Relaxed structures from a DFT study of Sb on Si's site at the Lomer edge dislocation in Si (Fd-3m)

They can include metastable forms and reference structures, such as a clean host or a free molecule. Learned potentials proposed many of the starting structures, and made any amorphous part.

The defect in the dipole's cell (SbSi559, net moment 1 μB), relaxed in r2SCAN:
560
Lattice="19.118 -19.3038 -1.9265 19.1181 19.3038 1.9234 0 0 15.3992" pbc="T T T"
Si 19.201 -17.248 0
Si 21.218 -15.867 -0.001
Si 17.392 -15.841 -0.001
Si 15.894 -11.68 -0.001
Si 19.628 -11.742 -0.001
Si 23.471 -11.736 -0.002
Si 12.126 -11.554 -0.001
Si 25.453 -10.373 -0.001
Si 10.194 -10.29 0
Si 14.051 -10.292 -0.001
Si 17.784 -10.32 -0.001
Si 21.553 -10.35 -0.001
Si 8.276 -6.471 0
Si 12.118 -6.47 -0.001
Si 15.828 -6.308 -0.001
Si 19.529 -6.197 -0.001
Si 23.383 -6.186 0.007
Si 31.301 -6.061 0.01
Si 27.354 -6.044 -0.006
Si 10.197 -5.237 0
Si 6.493 -5.022 0
Si 13.9 -5.021 0
Si 17.581 -4.814 -0.001
Si 21.394 -4.81 0.002
Si 25.278 -4.77 0.022
Si 33.35 -4.745 0.004
Si 29.346 -4.613 0.031
Si 9.006 -1.244 0
Si 11.388 -1.243 0
Si 5.415 -0.765 0.001
Si 14.976 -0.763 0
Si 1.545 -0.709 0.001
Si 18.837 -0.705 0.001
Si 22.694 -0.663 0.009
Si 35.911 -0.666 -0.001
Si 31.974 -0.541 0.008
Si 26.606 -0.429 0.155
Si 18.852 -18.592 1.924
Si 17.58 -14.485 1.924
Si 21.397 -14.497 1.924
Si 19.532 -13.108 1.924
Si 23.399 -13.137 1.923
Si 15.826 -12.993 1.924
Si 10.195 -9.009 1.925
Si 14.052 -9.007 1.923
Si 17.783 -8.984 1.924
Si 21.548 -8.963 1.926
Si 25.452 -8.939 1.923
Si 29.315 -8.932 1.924
Si 8.263 -7.745 1.925
Si 12.128 -7.745 1.924
Si 15.896 -7.621 1.924
Si 19.629 -7.564 1.925
Si 23.467 -7.581 1.931
Si 27.379 -7.486 1.925
Si 10.197 -3.991 1.925
Si 6.586 -3.721 1.925
Si 13.809 -3.719 1.925
Si 17.392 -3.458 1.924
Si 21.21 -3.439 1.925
Si 25.149 -3.344 1.927
Si 33.47 -3.343 1.926
Si 29.323 -3.109 1.927
Si 8.508 -2.477 1.925
Si 11.886 -2.477 1.925
Si 4.989 -2.098 1.925
Si 15.406 -2.095 1.924
Si 19.198 -2.046 1.925
Si 23.046 -2.017 1.929
Si 35.574 -2.019 1.924
Si 31.576 -1.896 1.928
Si 7.943 1.895 1.925
Si 12.45 1.896 1.925
Si 3.941 2.021 1.925
Si 16.446 2.024 1.925
Si 20.296 2.056 1.927
Si 24.074 2.121 1.946
Si 34.523 2.103 1.925
Si 27.619 2.503 1.938
Si 30.999 2.48 1.927
Si 10.197 3.11 1.925
Si 6.047 3.342 1.925
Si 14.343 3.346 1.926
Si 18.284 3.443 1.926
Si 22.092 3.48 1.932
Si 25.687 3.731 1.926
Si 32.923 3.724 1.923
Si 29.317 4.005 1.928
Si 8.26 7.481 1.925
Si 12.132 7.481 1.925
Si 16.036 7.569 1.925
Si 19.873 7.568 1.925
Si 23.609 7.627 1.925
Si 27.379 7.75 1.924
Si 10.197 8.923 1.925
Si 14.059 8.931 1.926
Si 17.951 8.96 1.925
Si 21.72 8.988 1.924
Si 25.454 9.012 1.924
Si 23.684 12.995 1.924
Si 16.12 13.132 1.927
Si 19.981 13.109 1.925
Si 18.118 14.497 1.925
Si 21.932 14.489 1.924
Si 27.047 -1.901 1.962
Si 19.2 -17.249 3.849
Si 21.218 -15.867 3.848
Si 17.391 -15.842 3.848
Si 15.894 -11.68 3.849
Si 19.628 -11.743 3.85
Si 23.472 -11.735 3.848
Si 12.129 -11.549 3.849
Si 25.453 -10.372 3.849
Si 10.194 -10.289 3.85
Si 14.053 -10.289 3.849
Si 17.784 -10.32 3.849
Si 8.275 -6.471 3.85
Si 12.118 -6.47 3.849
Si 15.829 -6.308 3.849
Si 19.531 -6.196 3.849
Si 23.394 -6.169 3.849
Si 27.35 -6.035 3.847
Si 31.277 -6.037 3.848
Si 10.196 -5.237 3.85
Si 6.492 -5.022 3.85
Si 13.901 -5.021 3.849
Si 17.582 -4.815 3.849
Si 21.396 -4.809 3.85
Si 25.288 -4.745 3.849
Si 33.338 -4.741 3.85
Si 9.007 -1.244 3.849
Si 11.388 -1.243 3.85
Si 14.979 -0.763 3.849
Si 18.843 -0.705 3.85
Si 35.906 -0.665 3.848
Si 7.549 0.545 3.85
Si 12.846 0.546 3.849
Si 16.785 0.671 3.85
Si 20.653 0.713 3.849
Si 34.098 0.768 3.848
Si 28.117 1.246 3.848
Si 30.5 1.244 3.849
Si 10.196 4.571 3.85
Si 6.173 4.739 3.85
Si 33.016 5.025 3.848
Si 27.388 6.475 3.849
Si 31.236 6.479 3.85
Si 21.723 10.323 3.849
Si 25.457 10.296 3.848
Si 19.879 11.743 3.85
Si 23.613 11.683 3.849
Si 22.121 15.844 3.849
Si 18.296 15.868 3.85
Si 20.312 17.251 3.849
Si 21.552 -10.351 3.85
Si 29.314 -4.576 3.85
Si 5.414 -0.765 3.85
Si 1.543 -0.709 3.85
Si 22.709 -0.663 3.851
Si 26.649 -0.535 3.867
Si 31.962 -0.541 3.851
Si 3.607 0.668 3.85
Si 24.515 0.769 3.854
Si 14.216 4.742 3.85
Si 18.104 4.811 3.85
Si 21.912 4.831 3.855
Si 25.601 5.03 3.852
Si 29.314 5.248 3.853
Si 8.235 6.034 3.85
Si 12.157 6.035 3.85
Si 16.107 6.169 3.851
Si 19.964 6.205 3.852
Si 23.672 6.316 3.85
Si 17.955 10.349 3.85
Si 14.065 10.359 3.854
Si 16.039 11.732 3.852
Si 12.141 11.804 3.86
Si 18.852 -18.592 5.773
Si 17.579 -14.487 5.773
Si 21.397 -14.497 5.773
Si 19.531 -13.11 5.773
Si 23.399 -13.137 5.773
Si 15.826 -12.993 5.774
Si 10.195 -9.009 5.775
Si 14.052 -9.007 5.775
Si 17.784 -8.984 5.774
Si 21.552 -8.958 5.773
Si 25.451 -8.936 5.773
Si 29.313 -8.929 5.773
Si 8.263 -7.745 5.775
Si 12.128 -7.745 5.774
Si 15.896 -7.62 5.775
Si 19.629 -7.563 5.773
Si 23.471 -7.572 5.773
Si 27.378 -7.484 5.773
Si 10.197 -3.991 5.774
Si 6.586 -3.721 5.775
Si 13.81 -3.719 5.774
Si 17.393 -3.458 5.773
Si 21.214 -3.438 5.773
Si 25.157 -3.344 5.772
Si 33.464 -3.341 5.773
Si 29.313 -3.11 5.773
Si 8.508 -2.477 5.774
Si 11.886 -2.477 5.775
Si 4.989 -2.098 5.775
Si 15.406 -2.095 5.774
Si 19.199 -2.048 5.774
Si 23.052 -2.018 5.773
Si 35.571 -2.02 5.772
Si 27.052 -1.896 5.774
Si 31.568 -1.895 5.773
Si 7.943 1.895 5.774
Si 12.451 1.895 5.774
Si 3.941 2.021 5.775
Si 16.448 2.024 5.774
Si 20.299 2.055 5.773
Si 24.089 2.105 5.774
Si 34.521 2.102 5.772
Si 27.618 2.483 5.772
Si 30.999 2.479 5.773
Si 10.197 3.11 5.774
Si 6.047 3.341 5.774
Si 14.344 3.345 5.775
Si 18.286 3.441 5.774
Si 22.103 3.469 5.774
Si 25.692 3.723 5.773
Si 32.922 3.723 5.772
Si 29.31 3.995 5.773
Si 8.26 7.481 5.775
Si 12.131 7.482 5.775
Si 16.036 7.569 5.777
Si 19.871 7.572 5.775
Si 23.609 7.629 5.773
Si 27.379 7.751 5.773
Si 10.196 8.925 5.776
Si 14.059 8.929 5.778
Si 17.949 8.961 5.776
Si 21.719 8.989 5.774
Si 25.454 9.013 5.774
Si 23.682 12.996 5.773
Si 16.112 13.137 5.775
Si 19.977 13.11 5.774
Si 18.113 14.498 5.775
Si 21.929 14.489 5.774
Si 19.201 -17.248 7.698
Si 21.218 -15.867 7.698
Si 17.392 -15.842 7.698
Si 15.893 -11.68 7.699
Si 19.627 -11.743 7.697
Si 23.471 -11.735 7.697
Si 12.126 -11.554 7.699
Si 21.551 -10.351 7.695
Si 25.453 -10.372 7.697
Si 10.194 -10.29 7.699
Si 14.05 -10.292 7.699
Si 17.783 -10.32 7.699
Si 8.275 -6.47 7.7
Si 12.118 -6.47 7.699
Si 15.829 -6.307 7.699
Si 19.531 -6.196 7.698
Si 23.394 -6.17 7.697
Si 27.35 -6.035 7.697
Si 31.277 -6.037 7.697
Si 10.196 -5.237 7.699
Si 6.492 -5.022 7.699
Si 13.901 -5.021 7.699
Si 17.582 -4.814 7.698
Si 21.396 -4.809 7.697
Si 25.288 -4.746 7.695
Si 33.338 -4.741 7.696
Si 29.314 -4.576 7.695
Si 9.007 -1.244 7.699
Si 11.388 -1.243 7.7
Si 5.414 -0.765 7.7
Si 14.979 -0.763 7.698
Si 1.543 -0.709 7.7
Si 18.843 -0.705 7.698
Si 22.709 -0.663 7.695
Si 35.906 -0.665 7.696
Si 26.649 -0.534 7.68
Si 31.962 -0.541 7.695
Si 7.549 0.545 7.699
Si 12.846 0.546 7.699
Si 3.607 0.668 7.7
Si 16.785 0.671 7.698
Si 20.653 0.713 7.697
Si 24.515 0.77 7.694
Si 34.098 0.768 7.696
Si 28.117 1.247 7.695
Si 30.5 1.244 7.697
Si 10.196 4.57 7.699
Si 6.173 4.739 7.699
Si 14.216 4.741 7.699
Si 18.106 4.809 7.698
Si 21.913 4.83 7.694
Si 25.601 5.03 7.694
Si 33.015 5.025 7.697
Si 29.314 5.248 7.693
Si 8.235 6.033 7.699
Si 12.156 6.035 7.699
Si 16.109 6.166 7.699
Si 19.964 6.204 7.697
Si 23.672 6.316 7.696
Si 27.388 6.475 7.697
Si 31.236 6.478 7.695
Si 21.722 10.324 7.699
Si 25.457 10.297 7.699
Si 14.058 10.367 7.699
Si 17.953 10.35 7.7
Si 16.036 11.735 7.7
Si 19.877 11.744 7.699
Si 23.613 11.683 7.698
Si 12.131 11.818 7.699
Si 22.12 15.845 7.699
Si 18.293 15.869 7.699
Si 20.311 17.251 7.698
Si 18.854 -18.591 9.623
Si 17.579 -14.486 9.623
Si 21.396 -14.497 9.623
Si 19.532 -13.109 9.623
Si 23.398 -13.138 9.622
Si 15.825 -12.993 9.624
Si 10.195 -9.01 9.624
Si 14.051 -9.008 9.624
Si 17.783 -8.984 9.623
Si 21.549 -8.963 9.62
Si 25.451 -8.939 9.622
Si 29.315 -8.933 9.621
Si 8.263 -7.746 9.624
Si 12.127 -7.745 9.624
Si 15.895 -7.621 9.624
Si 19.629 -7.564 9.622
Si 23.467 -7.581 9.615
Si 27.379 -7.486 9.619
Si 10.197 -3.991 9.624
Si 6.586 -3.721 9.624
Si 13.809 -3.719 9.624
Si 17.392 -3.458 9.623
Si 21.21 -3.439 9.621
Si 25.148 -3.344 9.616
Si 33.47 -3.343 9.62
Si 29.323 -3.11 9.618
Si 8.508 -2.477 9.624
Si 11.886 -2.477 9.624
Si 4.989 -2.098 9.625
Si 15.406 -2.095 9.623
Si 19.198 -2.046 9.623
Si 23.046 -2.017 9.617
Si 35.574 -2.019 9.621
Si 27.047 -1.901 9.584
Si 31.576 -1.895 9.618
Si 7.943 1.895 9.624
Si 12.451 1.896 9.624
Si 3.941 2.021 9.624
Si 16.446 2.024 9.623
Si 20.296 2.056 9.621
Si 24.075 2.121 9.603
Si 34.523 2.103 9.619
Si 27.619 2.503 9.605
Si 30.999 2.48 9.62
Si 10.197 3.11 9.624
Si 6.047 3.342 9.624
Si 14.343 3.346 9.624
Si 18.284 3.442 9.623
Si 22.093 3.479 9.617
Si 25.687 3.731 9.62
Si 32.923 3.724 9.622
Si 29.317 4.005 9.617
Si 8.26 7.481 9.623
Si 12.131 7.482 9.623
Si 16.037 7.568 9.622
Si 19.874 7.568 9.623
Si 23.609 7.627 9.622
Si 27.379 7.75 9.622
Si 10.196 8.924 9.623
Si 14.06 8.929 9.62
Si 17.951 8.959 9.623
Si 21.72 8.987 9.623
Si 25.454 9.012 9.623
Si 23.682 12.996 9.623
Si 16.112 13.137 9.624
Si 19.977 13.11 9.624
Si 18.113 14.498 9.623
Si 21.929 14.489 9.624
Si 26.606 -0.43 11.392
Si 19.2 -17.248 11.548
Si 21.218 -15.867 11.548
Si 17.391 -15.841 11.548
Si 15.893 -11.68 11.549
Si 19.628 -11.742 11.548
Si 23.471 -11.736 11.547
Si 12.126 -11.553 11.549
Si 25.452 -10.373 11.547
Si 10.193 -10.29 11.549
Si 14.051 -10.291 11.549
Si 17.784 -10.32 11.548
Si 21.553 -10.35 11.547
Si 8.276 -6.471 11.549
Si 12.118 -6.47 11.549
Si 15.828 -6.308 11.548
Si 19.529 -6.197 11.547
Si 23.383 -6.185 11.539
Si 31.302 -6.061 11.536
Si 10.196 -5.237 11.549
Si 6.493 -5.022 11.549
Si 13.9 -5.021 11.549
Si 17.58 -4.815 11.548
Si 21.394 -4.81 11.544
Si 25.279 -4.77 11.522
Si 33.351 -4.745 11.542
Si 29.346 -4.613 11.514
Si 9.006 -1.244 11.549
Si 11.388 -1.243 11.549
Si 5.415 -0.765 11.55
Si 14.976 -0.763 11.548
Si 1.545 -0.709 11.549
Si 18.837 -0.705 11.547
Si 22.694 -0.663 11.537
Si 35.911 -0.665 11.545
Si 31.973 -0.541 11.537
Si 7.549 0.545 11.549
Si 12.845 0.546 11.549
Si 3.608 0.668 11.55
Si 16.782 0.672 11.548
Si 20.645 0.715 11.546
Si 24.473 0.801 11.53
Si 34.105 0.77 11.545
Si 30.508 1.244 11.546
Si 28.127 1.284 11.534
Si 10.196 4.571 11.549
Si 6.173 4.739 11.549
Si 14.216 4.741 11.549
Si 18.105 4.81 11.548
Si 21.915 4.827 11.547
Si 25.6 5.031 11.546
Si 33.014 5.025 11.547
Si 29.31 5.243 11.547
Si 8.235 6.034 11.549
Si 12.157 6.035 11.548
Si 16.107 6.168 11.548
Si 19.966 6.203 11.549
Si 23.672 6.316 11.547
Si 27.388 6.475 11.547
Si 31.232 6.475 11.548
Si 17.956 10.348 11.548
Si 21.724 10.322 11.547
Si 25.457 10.296 11.548
Si 14.065 10.359 11.544
Si 16.039 11.732 11.546
Si 19.879 11.742 11.548
Si 23.613 11.683 11.548
Si 12.142 11.804 11.539
Si 22.121 15.844 11.548
Si 18.296 15.868 11.548
Si 20.312 17.251 11.548
Si 27.354 -6.044 11.55
Si 18.854 -18.591 13.474
Si 17.579 -14.486 13.473
Si 21.396 -14.497 13.473
Si 19.532 -13.109 13.473
Si 23.399 -13.138 13.472
Si 15.825 -12.993 13.473
Si 10.195 -9.01 13.474
Si 14.052 -9.007 13.473
Si 17.784 -8.984 13.473
Si 21.552 -8.96 13.472
Si 25.45 -8.94 13.472
Si 29.317 -8.935 13.472
Si 8.263 -7.746 13.474
Si 12.128 -7.745 13.474
Si 15.896 -7.621 13.474
Si 19.63 -7.563 13.473
Si 23.471 -7.575 13.472
Si 27.38 -7.493 13.472
Si 10.197 -3.992 13.474
Si 6.588 -3.721 13.474
Si 13.807 -3.72 13.474
Si 17.385 -3.459 13.473
Si 21.189 -3.445 13.473
Si 25.002 -3.447 13.471
Si 33.513 -3.358 13.472
Si 29.537 -3.243 13.472
Si 8.509 -2.477 13.474
Si 11.885 -2.476 13.474
Si 4.992 -2.098 13.475
Si 15.401 -2.095 13.473
Si 19.185 -2.044 13.473
Si 23.005 -2.005 13.473
Si 35.596 -2.019 13.472
Sb 27.092 -1.902 13.474
Si 31.65 -1.892 13.472
Si 7.943 1.895 13.474
Si 12.451 1.896 13.474
Si 3.941 2.021 13.474
Si 16.447 2.023 13.474
Si 20.297 2.055 13.473
Si 24.083 2.117 13.474
Si 34.521 2.103 13.472
Si 27.609 2.488 13.471
Si 30.997 2.479 13.473
Si 10.197 3.11 13.474
Si 6.047 3.342 13.474
Si 14.343 3.345 13.474
Si 18.285 3.443 13.474
Si 22.096 3.475 13.474
Si 25.688 3.732 13.473
Si 32.921 3.723 13.472
Si 29.308 3.995 13.473
Si 8.26 7.481 13.474
Si 12.132 7.481 13.473
Si 16.036 7.569 13.474
Si 19.873 7.568 13.474
Si 23.609 7.628 13.473
Si 27.379 7.75 13.473
Si 10.197 8.923 13.473
Si 14.059 8.931 13.473
Si 17.951 8.96 13.474
Si 21.719 8.988 13.473
Si 25.454 9.012 13.473
Si 23.684 12.995 13.473
Si 16.121 13.132 13.472
Si 19.981 13.109 13.473
Si 18.119 14.497 13.473
Si 21.932 14.488 13.473
Si 7.549 0.545 15.399
Si 12.844 0.546 15.399
Si 3.608 0.668 15.4
Si 16.782 0.672 15.4
Si 20.645 0.716 15.4
Si 24.472 0.802 15.418
Si 34.105 0.77 15.399
Si 30.508 1.244 15.399
Si 28.127 1.285 15.408
Si 10.196 4.571 15.399
Si 6.173 4.739 15.399
Si 14.216 4.741 15.399
Si 18.105 4.81 15.399
Si 21.915 4.827 15.401
Si 25.6 5.031 15.4
Si 33.014 5.025 15.397
Si 29.31 5.243 15.398
Si 8.235 6.034 15.399
Si 12.157 6.035 15.399
Si 16.107 6.168 15.399
Si 19.966 6.203 15.399
Si 23.672 6.316 15.398
Si 27.388 6.475 15.398
Si 31.232 6.475 15.396
Si 17.956 10.348 15.399
Si 21.723 10.322 15.398
Si 25.457 10.296 15.398
Si 14.062 10.362 15.399
Si 16.039 11.733 15.399
Si 19.879 11.743 15.399
Si 23.613 11.683 15.398
Si 12.138 11.81 15.399
Si 22.126 15.844 15.398
Si 18.31 15.865 15.399
Si 20.32 17.252 15.398
